Relaxed structures from a DFT study of C on B's site beside an adatom of H in free-standing monolayer h-BN

They can include metastable forms and reference structures, such as a clean host or a free molecule. Learned potentials proposed many of the starting structures, and made any amorphous part.

A slab (B80CHN81), relaxed in HSE06:
163
Lattice="22.4557 0 0 -11.2278 19.4472 0 0 0 16" pbc="T T F"
N 0 10.081 7.15
B 1.248 10.803 7.15
N 1.248 12.244 7.149
B -2.496 12.965 7.15
B 0 12.965 7.149
B 2.496 12.965 7.149
N -2.497 14.406 7.148
N 0 14.406 7.149
N 2.497 14.406 7.148
B -3.745 15.127 7.149
B -1.248 15.126 7.149
B 1.249 15.126 7.149
B 3.745 15.127 7.149
N -3.747 16.568 7.15
B 4.977 0 7.191
B 7.479 0 7.168
B 9.979 -0.001 7.162
B 12.477 -0.001 7.163
B 14.977 0 7.169
B 17.478 0 7.194
N 4.985 1.439 7.215
N 7.482 1.44 7.177
N 9.979 1.44 7.168
N 12.477 1.44 7.169
N 14.974 1.44 7.179
N 17.47 1.439 7.218
B 6.234 2.159 7.194
B 8.731 2.16 7.174
B 11.228 2.16 7.17
B 13.725 2.16 7.176
B 16.222 2.159 7.197
N -1.241 3.583 7.201
N 1.241 3.583 7.199
N 3.739 3.597 7.216
N 6.235 3.6 7.193
N 8.732 3.6 7.178
N 11.228 3.601 7.175
N 13.724 3.6 7.18
N 16.221 3.6 7.196
N 18.717 3.598 7.219
B -2.489 4.31 7.195
B 0 4.311 7.184
B 2.489 4.31 7.193
B 4.987 4.319 7.195
B 7.483 4.32 7.183
B 9.98 4.321 7.176
B 12.476 4.321 7.177
B 14.973 4.32 7.185
B 17.469 4.319 7.198
N -2.492 5.753 7.171
N 0 5.754 7.161
N 2.492 5.753 7.169
N 4.988 5.759 7.178
N 7.484 5.761 7.178
N 9.98 5.762 7.177
N 12.476 5.762 7.178
N 14.972 5.761 7.181
N 17.468 5.759 7.181
B -3.739 6.477 7.172
B -1.246 6.476 7.16
B 1.246 6.476 7.159
B 3.739 6.477 7.169
B 6.236 6.481 7.175
B 8.732 6.482 7.176
B 11.228 6.482 7.178
B 13.724 6.482 7.178
B 16.22 6.481 7.177
N -3.741 7.919 7.163
N -1.247 7.918 7.153
N 1.247 7.918 7.152
N 3.741 7.919 7.161
N 6.237 7.922 7.169
N 8.732 7.923 7.174
N 11.228 7.923 7.178
N 13.724 7.923 7.176
N 16.219 7.922 7.171
B -4.989 8.642 7.165
B -2.494 8.64 7.156
B 0 8.64 7.15
B 2.494 8.64 7.154
B 4.989 8.642 7.163
B 7.485 8.643 7.17
B 9.98 8.644 7.177
B 12.476 8.644 7.178
B 14.971 8.643 7.173
N -4.99 10.083 7.161
N -2.495 10.082 7.153
N 2.495 10.082 7.152
N 4.99 10.083 7.159
N 7.486 10.085 7.169
N 9.98 10.085 7.179
N 12.475 10.085 7.18
N 14.97 10.085 7.17
B -6.238 10.806 7.164
B -3.743 10.804 7.155
B -1.247 10.803 7.151
B 3.743 10.804 7.154
B 6.238 10.806 7.162
B 8.733 10.806 7.175
B 11.228 10.806 7.184
B 13.723 10.806 7.176
N -6.24 12.247 7.161
N -3.744 12.245 7.152
N -1.248 12.244 7.15
N 3.744 12.245 7.151
N 6.24 12.247 7.16
N 8.734 12.248 7.178
N 11.228 12.247 7.194
N 13.722 12.248 7.179
B -7.488 12.97 7.169
B -4.992 12.967 7.154
B 4.992 12.967 7.153
B 7.488 12.97 7.169
B 9.981 12.969 7.195
B 12.475 12.969 7.196
N -7.491 14.413 7.168
N -4.994 14.408 7.151
N 4.994 14.408 7.151
N 7.491 14.413 7.168
N 9.982 14.41 7.216
N 12.474 14.41 7.216
B -8.739 15.136 7.192
B -6.242 15.13 7.157
B 6.242 15.13 7.158
B 8.739 15.136 7.192
N -8.745 16.581 7.198
N -6.245 16.57 7.159
N -1.249 16.567 7.151
N 1.249 16.567 7.151
N 3.747 16.568 7.151
N 6.245 16.57 7.16
N 8.745 16.581 7.198
B -7.494 17.291 7.182
B -4.996 17.288 7.157
B -2.498 17.287 7.153
B 0 17.286 7.153
B 2.498 17.287 7.154
B 4.996 17.288 7.158
B 7.494 17.291 7.182
N -7.504 18.73 7.198
N -4.999 18.728 7.167
N -2.499 18.727 7.159
N 0 18.727 7.158
N 2.499 18.727 7.16
N 5 18.728 7.169
N 7.504 18.73 7.199
B 2.473 0.003 7.282
B 19.983 0.003 7.283
N 0 1.407 7.339
N 2.493 1.439 7.316
N 19.963 1.439 7.319
B 1.239 2.14 7.282
B 21.217 2.14 7.284
B 3.738 2.158 7.25
B 18.717 2.158 7.253
B 11.228 15.13 7.251
N 11.228 16.569 7.316
B 9.994 17.304 7.282
B 12.462 17.304 7.282
N -10.009 18.743 7.338
N 10.009 18.743 7.338
C 0 0 7.75
H 0 0 8.852

A slab (B80CHN81, charge -1, net moment 1 μB), relaxed in r2SCAN+rVV10:
163
Lattice="22.4948 0 0 -11.2474 19.4811 0 0 0 16" pbc="T T F"
H 10.019 17.371 6.943
B 10.012 17.329 8.181
C 22.484 0.005 8.604
N 8.741 16.596 8.657
N 11.263 16.587 8.667
N 10.038 18.804 8.704
N 0.002 1.409 8.833
N 9.999 14.432 8.75
B 8.752 15.183 8.762
B 11.249 15.178 8.777
B 7.526 17.306 8.793
B 12.46 17.317 8.811
N -10.038 18.783 8.781
N 7.519 18.759 8.812
B 8.795 19.473 8.825
N 2.498 1.444 8.86
N 4.994 1.441 8.937
N 17.503 1.44 8.946
N 19.999 1.448 8.916
B 1.24 2.144 8.888
B 21.251 2.143 8.918
B 3.739 2.158 8.911
N 3.746 3.605 8.943
B 8.749 10.833 8.94
N 8.749 12.269 8.9
N 11.248 12.27 8.914
B 7.502 13 8.92
B 9.998 13.007 8.852
B 12.495 13 8.948
N 7.5 14.434 8.892
N 12.498 14.434 8.924
B 6.257 15.156 8.929
N -8.758 16.608 8.944
N 6.252 16.594 8.915
N -7.519 18.76 8.933
N 5.011 18.758 8.938
B -8.783 19.477 8.864
B 6.28 19.47 8.897
N 7.495 1.441 8.981
N 9.998 1.442 8.999
N 12.5 1.441 8.999
N 15.002 1.441 8.979
B 6.241 2.16 8.961
B 8.746 2.162 8.988
B 11.25 2.162 8.998
B 13.755 2.16 8.994
B 16.26 2.156 8.977
B 18.759 2.156 8.954
N -1.24 3.596 8.98
N 1.243 3.595 8.953
N 6.246 3.606 8.963
N 8.747 3.606 8.984
N 11.249 3.606 8.996
N 13.75 3.606 9.002
N 16.251 3.605 9.001
N 18.751 3.607 8.996
B -2.491 4.317 9.004
B 0 4.321 8.981
B 2.491 4.318 8.962
B 4.993 4.325 8.962
B 7.495 4.327 8.976
B 9.998 4.328 8.99
B 12.501 4.327 9.001
B 15.004 4.325 9.008
B 17.504 4.324 9.01
N -2.495 5.767 9.028
N 0.001 5.769 9.01
N 2.496 5.766 8.99
N 4.997 5.77 8.98
N 7.498 5.771 8.98
N 9.998 5.772 8.988
N 12.499 5.772 9.003
N 15 5.771 9.019
N 17.5 5.771 9.028
B -3.744 6.488 9.035
B -1.248 6.489 9.027
B 1.248 6.489 9.009
B 3.746 6.489 8.992
B 6.247 6.493 8.983
B 8.748 6.495 8.982
B 11.249 6.495 8.993
B 13.75 6.494 9.013
B 16.25 6.492 9.028
N -3.747 7.935 9.046
N -1.249 7.935 9.041
N 1.25 7.935 9.025
N 3.748 7.934 9.005
N 6.248 7.936 8.987
N 8.748 7.937 8.977
N 11.248 7.938 8.988
N 13.748 7.937 9.015
N 16.248 7.937 9.037
B -4.997 8.657 9.045
B -2.498 8.656 9.048
B 0 8.656 9.038
B 2.499 8.656 9.019
B 4.998 8.658 8.997
B 7.499 8.662 8.978
B 9.998 8.664 8.972
B 12.498 8.663 8.997
B 14.998 8.66 9.028
N 0 10.1 9.045
N 2.499 10.1 9.027
N 4.998 10.101 9
N 7.499 10.103 8.967
N 9.998 10.103 8.951
N 12.498 10.104 8.988
N 14.998 10.103 9.029
B -6.249 10.826 9.043
B 1.25 10.822 9.038
B 3.75 10.824 9.014
B 6.25 10.828 8.979
B 11.247 10.834 8.951
B 13.746 10.829 9.006
N -6.249 12.268 9.045
N 1.249 12.265 9.04
N 3.749 12.265 9.015
N 6.249 12.267 8.969
N 13.747 12.269 9.001
B -7.503 12.996 9.022
B 0 12.987 9.047
B 2.501 12.988 9.027
B 5.002 12.991 8.989
N -7.501 14.436 9.016
N -5 14.432 9.047
N 0 14.43 9.043
N 2.499 14.429 9.024
N 4.999 14.43 8.981
B -6.256 15.156 9.028
B -3.753 15.153 9.045
B -1.25 15.152 9.043
B 1.252 15.152 9.031
B 3.755 15.152 9.001
B 13.735 15.166 8.963
N -6.255 16.597 9.013
N -3.753 16.596 9.032
N -1.251 16.595 9.034
N 1.251 16.594 9.023
N 3.752 16.594 8.992
B -7.516 17.317 8.967
B -5.009 17.316 9.013
B -2.503 17.316 9.026
B 0.002 17.315 9.023
B 2.507 17.314 9.004
B 5.014 17.313 8.951
N -5.009 18.759 8.99
N -2.503 18.759 9.011
N 0.001 18.759 9.013
N 2.505 18.758 8.995
B -6.269 19.477 8.953
B -3.758 19.478 8.994
B -1.251 19.479 9.008
B 1.256 19.478 9.003
B 3.765 19.476 8.972
N -4.998 10.101 9.051
N -2.499 10.101 9.054
B -3.749 10.823 9.055
B -1.25 10.822 9.052
N -3.749 12.266 9.057
N -1.25 12.265 9.054
B -5.001 12.99 9.051
B -2.5 12.988 9.055
N -2.5 14.431 9.051

A slab (B80CHN81, charge -1, net moment 1 μB), relaxed in HSE06:
163
Lattice="22.4557 0 0 -11.2278 19.4472 0 0 0 16" pbc="T T F"
H 10.009 17.354 6.915
B 9.997 17.305 8.153
C 22.446 0.007 8.594
N 8.725 16.569 8.615
N 11.245 16.56 8.636
N 9.982 14.408 8.706
B 8.736 15.158 8.715
B 11.23 15.152 8.741
N 10.021 18.774 8.681
N 0.002 1.405 8.828
N 8.733 12.248 8.845
B 9.981 12.985 8.803
N 7.486 14.409 8.839
B 7.512 17.276 8.756
B 12.438 17.288 8.793
N 7.506 18.727 8.786
N -10.021 18.752 8.775
B 8.78 19.439 8.804
N 2.492 1.441 8.861
N 4.985 1.438 8.94
N 17.473 1.438 8.935
N 19.965 1.445 8.907
B 1.236 2.14 8.887
B 21.215 2.139 8.914
B 3.732 2.154 8.912
B 18.727 2.152 8.948
N 3.739 3.599 8.94
B 8.732 6.484 8.949
N 8.733 7.924 8.935
B 7.485 8.647 8.935
B 9.981 8.649 8.93
N 7.485 10.085 8.918
N 9.981 10.086 8.902
B 6.239 10.809 8.934
B 8.734 10.814 8.887
B 11.228 10.815 8.909
N 6.238 12.246 8.92
N 11.229 12.248 8.87
B 7.489 12.978 8.867
B 12.473 12.978 8.915
N 4.99 14.405 8.943
N 12.476 14.409 8.893
B 6.246 15.13 8.884
B 13.711 15.14 8.947
N -8.743 16.58 8.933
N 6.241 16.565 8.875
B 5.005 17.283 8.922
N -7.507 18.727 8.937
N 5.002 18.725 8.916
B -8.769 19.443 8.863
B 6.269 19.436 8.877
N 7.482 1.439 8.981
N 9.98 1.439 8.994
N 12.478 1.439 8.989
N 14.976 1.438 8.968
B 6.23 2.156 8.958
B 8.73 2.158 8.981
B 11.23 2.158 8.988
B 13.731 2.156 8.983
B 16.232 2.153 8.968
N -1.238 3.59 8.985
N 1.24 3.589 8.956
N 6.235 3.6 8.953
N 8.732 3.6 8.968
N 11.229 3.6 8.98
N 13.726 3.599 8.99
N 16.223 3.599 8.998
N 18.718 3.6 9
B -2.486 4.309 9.013
B 0 4.313 8.988
B 2.486 4.31 8.962
B 4.984 4.318 8.953
B 7.482 4.319 8.958
B 9.98 4.32 8.969
B 12.479 4.32 8.985
B 14.977 4.318 9.001
B 17.474 4.316 9.013
N -2.491 5.757 9.045
N 0.001 5.759 9.023
N 2.492 5.756 8.99
N 4.988 5.761 8.964
N 7.484 5.761 8.953
N 9.981 5.762 8.959
N 12.477 5.762 8.983
N 14.973 5.761 9.014
N 17.469 5.761 9.038
B -1.246 6.477 9.046
B 1.246 6.478 9.017
B 3.739 6.478 8.981
B 6.235 6.482 8.956
B 11.229 6.484 8.965
B 13.726 6.482 8.999
B 16.222 6.481 9.033
N 1.247 7.921 9.034
N 3.741 7.921 8.991
N 6.237 7.923 8.953
N 11.229 7.924 8.953
N 13.724 7.924 8.999
N 16.22 7.923 9.044
B 2.494 8.642 9.016
B 4.989 8.644 8.97
B 12.476 8.648 8.97
B 14.972 8.645 9.023
N 2.494 10.083 9.021
N 4.989 10.083 8.967
N 12.476 10.086 8.956
N 14.971 10.085 9.025
B 1.248 10.804 9.045
B 3.743 10.805 8.993
B 13.722 10.811 8.987
N 1.247 12.244 9.046
N 3.742 12.244 8.991
N 13.723 12.248 8.981
B -7.49 12.973 9.017
B 2.497 12.965 9.017
B 4.993 12.968 8.951
N -7.489 14.411 9.012
N 2.495 14.405 9.013
B -6.246 15.13 9.036
B 1.25 15.125 9.031
B 3.748 15.126 8.976
N -6.245 16.569 9.022
N -1.249 16.566 9.048
N 1.249 16.566 9.021
N 3.746 16.565 8.969
B -7.504 17.287 8.968
B -5.001 17.286 9.026
B -2.499 17.286 9.041
B 0.001 17.285 9.029
B 2.502 17.284 8.992
N -5.001 18.727 9
N -2.499 18.726 9.02
N 0.001 18.726 9.014
N 2.501 18.725 8.983
B -6.26 19.443 8.959
B -3.753 19.444 9.001
B -1.249 19.445 9.01
B 1.254 19.444 8.996
B 3.758 19.442 8.956
B -3.738 6.477 9.052
N -3.741 7.921 9.069
N -1.247 7.921 9.065
B -4.989 8.642 9.063
B -2.494 8.641 9.075
B 0 8.641 9.056
N -4.99 10.084 9.071
N -2.495 10.083 9.084
N 0 10.083 9.065
B -6.239 10.808 9.051
B -3.743 10.805 9.082
B -1.248 10.803 9.078
N -6.239 12.247 9.053
N -3.744 12.245 9.085
N -1.248 12.244 9.08
B -4.994 12.968 9.07
B -2.497 12.966 9.082
B 0 12.965 9.062
N -4.993 14.407 9.066
N -2.497 14.406 9.076
N -0.001 14.405 9.057
B -3.747 15.127 9.067
B -1.249 15.126 9.062
N -3.747 16.567 9.051

A slab (B80CHN81, charge -2), relaxed in r2SCAN+rVV10:
163
Lattice="22.4948 0 0 -11.2474 19.4811 0 0 0 16" pbc="T T F"
H 10.015 17.447 6.969
B 10.019 17.323 8.197
N 10 14.43 8.733
B 8.753 15.178 8.747
N 8.749 16.599 8.657
N 11.262 16.584 8.663
N 10.066 18.819 8.744
B 20.024 0.01 8.822
B 9.998 12.999 8.822
B 11.249 15.163 8.76
B 7.528 17.302 8.769
B 12.457 17.3 8.795
N -10.059 18.794 8.796
N 7.531 18.763 8.784
C 11.228 19.479 8.806
B 2.474 0.008 8.866
B 4.981 -0.002 8.924
N 0.002 1.388 8.91
N 2.496 1.442 8.892
N 4.993 1.441 8.924
N 7.495 1.441 8.949
N 15.003 1.441 8.94
N 17.505 1.44 8.916
N 19.999 1.446 8.917
B 1.254 2.146 8.927
B 21.24 2.148 8.94
B 3.75 2.164 8.918
B 6.246 2.162 8.94
B 16.253 2.16 8.944
B 18.745 2.165 8.937
N 3.746 3.603 8.944
N 6.246 3.605 8.943
B 4.998 4.327 8.95
B 7.498 4.327 8.948
N 7.498 5.77 8.949
B 8.748 6.493 8.948
N 8.748 7.936 8.938
B 7.499 8.659 8.938
B 9.998 8.66 8.934
N 7.499 10.101 8.924
N 9.998 10.102 8.911
B 6.25 10.825 8.935
B 8.749 10.828 8.899
B 11.247 10.828 8.914
N 6.25 12.267 8.923
N 8.749 12.267 8.862
N 11.248 12.267 8.878
B 5.002 12.989 8.943
B 7.502 12.996 8.88
B 12.496 12.992 8.912
N 5.002 14.431 8.934
N 7.503 14.435 8.857
N 12.498 14.431 8.89
B 6.257 15.155 8.888
B 13.735 15.16 8.925
N -8.764 16.611 8.911
N 3.756 16.595 8.944
N 6.258 16.597 8.876
B -7.516 17.317 8.928
B 5.014 17.314 8.907
N -7.527 18.763 8.897
N 5.015 18.76 8.896
B 3.763 19.477 8.929
B 6.275 19.474 8.863
B 7.49 -0.002 8.958
N 9.997 1.441 8.962
N 12.5 1.441 8.959
B 8.747 2.162 8.955
B 11.249 2.162 8.962
B 13.752 2.161 8.956
N -1.241 3.588 8.974
N 1.242 3.586 8.957
N 8.747 3.605 8.953
N 11.249 3.605 8.961
N 13.75 3.605 8.967
N 16.251 3.605 8.97
N 18.75 3.605 8.979
B -2.495 4.319 8.989
B 0 4.32 8.977
B 2.495 4.319 8.958
B 9.998 4.327 8.957
B 12.499 4.327 8.967
B 14.999 4.326 8.976
B 17.498 4.327 8.987
N -2.495 5.763 9.01
N 0.001 5.762 8.999
N 2.496 5.761 8.975
N 4.997 5.769 8.957
N 9.998 5.771 8.953
N 12.498 5.77 8.969
N 14.999 5.77 8.989
N 17.498 5.77 9.004
B -3.746 6.489 9.015
B -1.248 6.488 9.013
B 1.249 6.488 8.994
B 3.747 6.488 8.969
B 6.248 6.493 8.952
B 11.248 6.493 8.958
B 13.748 6.493 8.981
B 16.248 6.492 9.002
N -3.747 7.932 9.025
N -1.249 7.931 9.021
N 1.249 7.93 9.002
N 3.748 7.931 8.975
N 6.248 7.935 8.951
N 11.248 7.936 8.951
N 13.748 7.936 8.982
N 16.247 7.935 9.01
B -4.998 8.657 9.022
B -2.499 8.655 9.027
B 0 8.654 9.015
B 2.499 8.655 8.99
B 4.998 8.657 8.962
B 12.498 8.66 8.962
B 14.997 8.658 8.998
N -4.999 10.1 9.025
N -2.499 10.099 9.031
N 0 10.098 9.019
N 2.499 10.098 8.993
N 4.999 10.1 8.958
N 12.498 10.102 8.951
N 14.997 10.101 8.997
B -6.249 10.824 9.012
B -3.75 10.822 9.03
B -1.25 10.821 9.027
B 1.25 10.821 9.007
B 3.75 10.822 8.974
B 13.746 10.825 8.971
N -6.251 12.268 9.01
N -3.751 12.266 9.028
N -1.251 12.265 9.025
N 1.25 12.264 9.005
N 3.75 12.265 8.971
N 13.747 12.267 8.962
B -7.502 12.992 8.984
B -5.002 12.989 9.017
B -2.501 12.987 9.025
B 0 12.987 9.013
B 2.501 12.987 8.986
N -7.504 14.437 8.975
N -5.004 14.433 9.009
N -2.502 14.431 9.016
N 0 14.43 9.006
N 2.501 14.43 8.98
B -6.256 15.155 8.988
B -3.754 15.153 9.006
B -1.251 15.152 9.007
B 1.252 15.151 8.99
B 3.755 15.152 8.954
N -6.261 16.6 8.97
N -3.756 16.597 8.991
N -1.252 16.595 8.994
N 1.252 16.595 8.979
B -5.009 17.317 8.972
B -2.504 17.316 8.986
B 0.001 17.315 8.983
B 2.506 17.315 8.958
N -5.013 18.76 8.952
N -2.505 18.759 8.973
N 0.001 18.759 8.972
N 2.507 18.759 8.951
B -1.251 19.479 8.97
B 1.255 19.478 8.961

A slab (B80CHN81, charge -2), relaxed in r2SCAN+rVV10:
163
Lattice="22.4948 0 0 -11.2474 19.4811 0 0 0 16" pbc="T T F"
H 10.014 17.45 6.973
B 10.019 17.324 8.201
N 10.001 14.43 8.737
N 8.75 16.6 8.66
N 11.262 16.585 8.666
N 10.066 18.819 8.749
B 20.025 0.01 8.827
C 22.476 -0.002 8.812
B 9.999 12.999 8.827
B 8.754 15.178 8.751
B 11.249 15.164 8.762
B 7.529 17.303 8.772
B 12.457 17.3 8.796
N -10.058 18.794 8.799
N 7.532 18.764 8.788
B 2.474 0.008 8.87
B 4.982 -0.001 8.925
N 0.002 1.388 8.918
N 2.497 1.442 8.901
N 4.994 1.441 8.932
N 15.003 1.441 8.94
N 17.505 1.441 8.919
N 20 1.447 8.923
B 1.254 2.147 8.938
B 21.24 2.148 8.948
B 3.751 2.165 8.929
B 6.247 2.163 8.949
B 16.253 2.16 8.947
B 18.746 2.165 8.942
B 9.999 8.661 8.945
N 7.499 10.102 8.937
N 9.999 10.102 8.921
B 6.25 10.826 8.946
B 8.749 10.828 8.909
B 11.248 10.828 8.919
N 6.251 12.267 8.931
N 8.749 12.268 8.87
N 11.249 12.267 8.882
B 5.002 12.99 8.947
B 7.503 12.997 8.887
B 12.496 12.993 8.912
N 5.002 14.431 8.935
N 7.503 14.435 8.861
N 12.498 14.432 8.889
B 6.258 15.155 8.89
B 13.736 15.16 8.922
N -8.763 16.611 8.909
N 3.756 16.596 8.941
N 6.258 16.597 8.877
B -7.515 17.317 8.925
B 5.014 17.314 8.906
N -7.527 18.764 8.898
N -5.012 18.761 8.949
N 2.507 18.759 8.947
N 5.016 18.76 8.895
B 3.763 19.477 8.928
B 6.275 19.475 8.865
B 7.491 -0.002 8.957
B 9.997 -0.002 8.966
N 7.495 1.442 8.954
N 9.998 1.442 8.963
N 12.5 1.441 8.959
B 8.748 2.163 8.96
B 11.25 2.162 8.964
B 13.752 2.161 8.957
N -1.24 3.589 8.983
N 1.243 3.586 8.97
N 3.747 3.604 8.959
N 6.247 3.605 8.957
N 8.748 3.606 8.963
N 11.249 3.606 8.967
N 13.75 3.605 8.971
N 16.251 3.605 8.974
N 18.75 3.606 8.985
B -2.495 4.32 8.997
B 0.001 4.321 8.988
B 2.496 4.319 8.973
B 4.999 4.328 8.966
B 7.498 4.328 8.962
B 9.999 4.328 8.966
B 12.5 4.327 8.973
B 15 4.327 8.979
B 17.498 4.328 8.991
N -2.495 5.763 9.016
N 0.001 5.762 9.01
N 2.496 5.762 8.991
N 4.998 5.769 8.975
N 7.498 5.771 8.966
N 9.998 5.771 8.965
N 12.499 5.771 8.976
N 14.999 5.77 8.993
N 17.499 5.77 9.008
B -3.746 6.489 9.018
B -1.248 6.488 9.02
B 1.25 6.488 9.007
B 3.748 6.489 8.986
B 6.249 6.493 8.97
B 8.749 6.494 8.962
B 11.249 6.494 8.968
B 13.749 6.493 8.986
B 16.248 6.493 9.005
N -3.747 7.933 9.025
N -1.248 7.931 9.026
N 1.25 7.931 9.012
N 3.748 7.932 8.99
N 6.249 7.935 8.968
N 8.749 7.936 8.953
N 11.248 7.936 8.96
N 13.748 7.936 8.986
N 16.248 7.935 9.01
B -4.997 8.657 9.02
B -2.498 8.655 9.027
B 0.001 8.655 9.02
B 2.499 8.655 9.001
B 4.999 8.657 8.977
B 7.499 8.66 8.953
B 12.498 8.66 8.968
B 14.998 8.659 8.998
N -4.998 10.1 9.019
N -2.499 10.099 9.027
N 0 10.098 9.02
N 2.5 10.098 9
N 4.999 10.1 8.97
N 12.498 10.102 8.955
N 14.997 10.101 8.995
B -6.249 10.824 9.006
B -3.749 10.822 9.023
B -1.249 10.821 9.022
B 1.25 10.821 9.008
B 3.75 10.822 8.982
B 13.747 10.825 8.97
N -6.25 12.268 9.002
N -3.75 12.266 9.017
N -1.25 12.265 9.016
N 1.25 12.264 9.002
N 3.75 12.265 8.974
N 13.747 12.267 8.959
B -7.502 12.992 8.978
B -5.001 12.989 9.006
B -2.5 12.988 9.014
B 0 12.987 9.005
B 2.501 12.987 8.985
N -7.504 14.437 8.968
N -5.003 14.433 8.997
N -2.502 14.431 9.003
N 0 14.43 8.995
N 2.501 14.43 8.975
B -6.256 15.155 8.979
B -3.753 15.153 8.994
B -1.251 15.152 8.995
B 1.252 15.152 8.981
B 3.755 15.152 8.951
N -6.26 16.6 8.963
N -3.755 16.597 8.98
N -1.251 16.596 8.983
N 1.253 16.595 8.97
B -5.008 17.317 8.965
B -2.503 17.316 8.977
B 0.002 17.316 8.973
B 2.507 17.315 8.952
N -2.504 18.76 8.967
N 0.002 18.759 8.966
B 1.255 19.479 8.958

A slab (B80CHN81, charge -2), relaxed in HSE06:
163
Lattice="22.4557 0 0 -11.2278 19.4472 0 0 0 16" pbc="T T F"
H 9.991 17.419 6.997
B 10.002 17.292 8.224
N 8.736 16.572 8.685
N 11.243 16.556 8.684
B 19.988 0.014 8.841
C 22.436 -0.002 8.833
B 9.981 12.976 8.844
N 9.983 14.406 8.762
B 11.23 15.136 8.782
B 8.739 15.152 8.773
B 7.517 17.272 8.792
B 12.435 17.269 8.808
N 7.522 18.732 8.808
N -10.046 18.765 8.813
N 10.057 18.791 8.761
B 2.47 0.01 8.879
B 4.973 -0.001 8.922
B 7.478 -0.001 8.939
B 9.98 -0.002 8.941
N 0.002 1.38 8.933
N 2.492 1.44 8.913
N 4.984 1.439 8.928
N 7.482 1.439 8.937
N 9.98 1.439 8.941
N 12.479 1.439 8.942
N 14.977 1.439 8.936
N 17.475 1.438 8.927
N 19.966 1.444 8.936
B 1.254 2.143 8.947
B 3.746 2.162 8.931
B 6.237 2.16 8.938
B 8.733 2.159 8.94
B 11.23 2.159 8.943
B 13.728 2.158 8.945
B 16.224 2.157 8.946
N 6.236 3.599 8.945
N 8.732 3.6 8.943
N 11.229 3.6 8.947
B 7.486 4.321 8.946
B 9.981 4.321 8.947
N 7.485 5.761 8.949
N 9.981 5.761 8.948
B 8.734 6.483 8.947
N 8.733 7.923 8.943
N 11.229 7.923 8.95
B 7.486 8.645 8.943
B 9.981 8.646 8.939
N 7.486 10.084 8.933
N 9.981 10.085 8.922
B 6.239 10.807 8.939
B 8.734 10.81 8.913
B 11.228 10.809 8.923
N 6.24 12.247 8.929
N 8.734 12.247 8.882
N 11.229 12.247 8.893
B 4.994 12.967 8.938
B 7.49 12.974 8.896
B 12.474 12.969 8.92
N 4.994 14.407 8.931
N 7.491 14.411 8.876
N 12.476 14.407 8.901
B 3.749 15.126 8.939
B 6.247 15.129 8.898
B 13.712 15.134 8.929
N -8.75 16.583 8.919
N 1.25 16.567 8.945
N 3.75 16.567 8.933
N 6.249 16.569 8.889
B -7.503 17.288 8.928
B -5 17.287 8.95
B -2.499 17.286 8.949
B 0.002 17.286 8.945
B 2.503 17.285 8.937
B 5.006 17.284 8.91
N -7.516 18.732 8.903
N -5.005 18.729 8.937
N -2.5 18.727 8.943
N 0.002 18.727 8.941
N 2.504 18.727 8.934
N 5.009 18.728 8.902
B 1.253 19.445 8.939
B 3.757 19.444 8.925
B 6.264 19.441 8.878
B 21.202 2.144 8.957
B 18.711 2.163 8.95
N -1.238 3.58 8.987
N 1.24 3.578 8.974
N 3.74 3.597 8.955
N 13.726 3.599 8.957
N 16.223 3.599 8.968
N 18.718 3.599 8.985
B -2.49 4.312 8.994
B 0.001 4.313 8.988
B 2.492 4.311 8.97
B 4.991 4.321 8.955
B 12.478 4.32 8.955
B 14.973 4.32 8.968
B 17.467 4.321 8.984
N -2.49 5.752 9.003
N 0.001 5.75 8.998
N 2.492 5.751 8.979
N 4.989 5.759 8.961
N 12.477 5.761 8.96
N 14.973 5.76 8.978
N 17.468 5.76 8.994
B -3.74 6.478 9
B -1.246 6.476 9.002
B 1.247 6.476 8.99
B 3.741 6.477 8.971
B 6.238 6.482 8.955
B 11.229 6.483 8.953
B 13.725 6.482 8.97
B 16.22 6.482 8.988
N -3.74 7.918 8.999
N -1.246 7.916 8.998
N 1.247 7.916 8.986
N 3.741 7.918 8.97
N 6.238 7.922 8.954
N 13.724 7.922 8.971
N 16.22 7.922 8.99
B -4.989 8.642 8.994
B -2.494 8.64 8.996
B 0.001 8.639 8.989
B 2.495 8.64 8.976
B 4.99 8.642 8.96
B 12.476 8.645 8.958
B 14.971 8.644 8.98
N -4.989 10.083 8.99
N -2.495 10.081 8.99
N 0 10.08 8.982
N 2.495 10.08 8.97
N 4.99 10.082 8.954
N 12.476 10.085 8.95
N 14.971 10.084 8.979
B -6.238 10.806 8.984
B -3.743 10.804 8.988
B -1.247 10.802 8.982
B 1.248 10.802 8.973
B 3.744 10.804 8.96
B 13.723 10.806 8.963
N -6.239 12.247 8.982
N -3.744 12.245 8.982
N -1.248 12.244 8.974
N 1.248 12.243 8.966
N 3.744 12.244 8.954
N 13.723 12.246 8.958
B -7.489 12.97 8.969
B -4.993 12.967 8.98
B -2.496 12.965 8.974
B 0 12.964 8.966
B 2.497 12.965 8.957
N -7.491 14.413 8.964
N -4.995 14.409 8.974
N -2.498 14.407 8.966
N 0 14.406 8.958
N 2.497 14.406 8.951
B -6.245 15.129 8.967
B -3.747 15.127 8.965
B -1.248 15.126 8.958
B 1.25 15.125 8.952
N -6.25 16.572 8.955
N -3.75 16.569 8.955
N -1.249 16.567 8.95
